Relaxed surfaces of In3Hf4C2 (P-6m2)

Miller indices refer to the conventional cell with roughly a = 3.3 Å, c = 17.5 Å. A slab's termination, or an adsorbate's site, needn't be the most stable one. Unless it was free, the lattice is the bulk crystal's, which may come from another functional.

A (0001) slab with H added as an adsorbate (C6HHf12In9), relaxed in r2SCAN with the first 21 atoms held:
28
Lattice="0 5.7547 0 -4.9837 2.8774 0 0 0 29.7237" pbc="T T F"
In -3.322 1.918 6.222
In 0 1.918 6.222
In -1.661 4.796 6.222
Hf 0 0 8.689
Hf -1.661 2.877 8.689
Hf -3.322 5.755 8.689
C -1.661 0.959 9.931
C -3.322 3.836 9.931
C 0 3.836 9.931
Hf -3.322 1.918 11.136
Hf 0 1.918 11.136
Hf -1.661 4.796 11.136
In 0 0 13.612
In -1.661 2.877 13.612
In -3.322 5.755 13.612
Hf -3.322 1.918 16.088
Hf 0 1.918 16.088
Hf -1.661 4.796 16.088
C -1.661 0.959 17.293
C -3.322 3.836 17.293
C 0 3.836 17.293
Hf -4.983 2.877 18.534
Hf -1.662 2.877 18.534
Hf -3.322 5.756 18.534
In 0 1.918 20.964
In -1.661 4.796 20.964
In -3.322 1.918 21.064
H -3.322 1.918 22.787

A (0001) slab with H added as an adsorbate (C6HHf12In9), relaxed in r2SCAN with the first 21 atoms held:
28
Lattice="0 5.7547 0 -4.9837 2.8774 0 0 0 29.7237" pbc="T T F"
In -3.322 1.918 6.222
In 0 1.918 6.222
In -1.661 4.796 6.222
Hf 0 0 8.689
Hf -1.661 2.877 8.689
Hf -3.322 5.755 8.689
C -1.661 0.959 9.931
C -3.322 3.836 9.931
C 0 3.836 9.931
Hf -3.322 1.918 11.136
Hf 0 1.918 11.136
Hf -1.661 4.796 11.136
In 0 0 13.612
In -1.661 2.877 13.612
In -3.322 5.755 13.612
Hf -3.322 1.918 16.088
Hf 0 1.918 16.088
Hf -1.661 4.796 16.088
C -1.661 0.959 17.293
C -3.322 3.836 17.293
C 0 3.836 17.293
Hf -0.004 0.002 18.509
Hf -1.656 2.874 18.531
Hf -3.317 5.752 18.531
In -3.328 1.921 20.95
In -0.044 1.991 21.049
In -1.746 4.798 21.049
H -0.924 0.533 22.132

A (0001) slab with H added as an adsorbate (C6HHf12In9), relaxed in r2SCAN with the first 21 atoms held:
28
Lattice="0 5.7547 0 -4.9837 2.8774 0 0 0 29.7237" pbc="T T F"
In -3.322 1.918 6.222
In 0 1.918 6.222
In -1.661 4.796 6.222
Hf 0 0 8.689
Hf -1.661 2.877 8.689
Hf -3.322 5.755 8.689
C -1.661 0.959 9.931
C -3.322 3.836 9.931
C 0 3.836 9.931
Hf -3.322 1.918 11.136
Hf 0 1.918 11.136
Hf -1.661 4.796 11.136
In 0 0 13.612
In -1.661 2.877 13.612
In -3.322 5.755 13.612
Hf -3.322 1.918 16.088
Hf 0 1.918 16.088
Hf -1.661 4.796 16.088
C -1.661 0.959 17.293
C -3.322 3.836 17.293
C 0 3.836 17.293
Hf -0.032 0.019 18.562
Hf -1.661 2.84 18.562
Hf -3.29 5.773 18.562
H -1.661 0.959 19.589
In -3.518 2.031 21.119
In -1.661 4.57 21.119
In -4.788 4.909 21.119
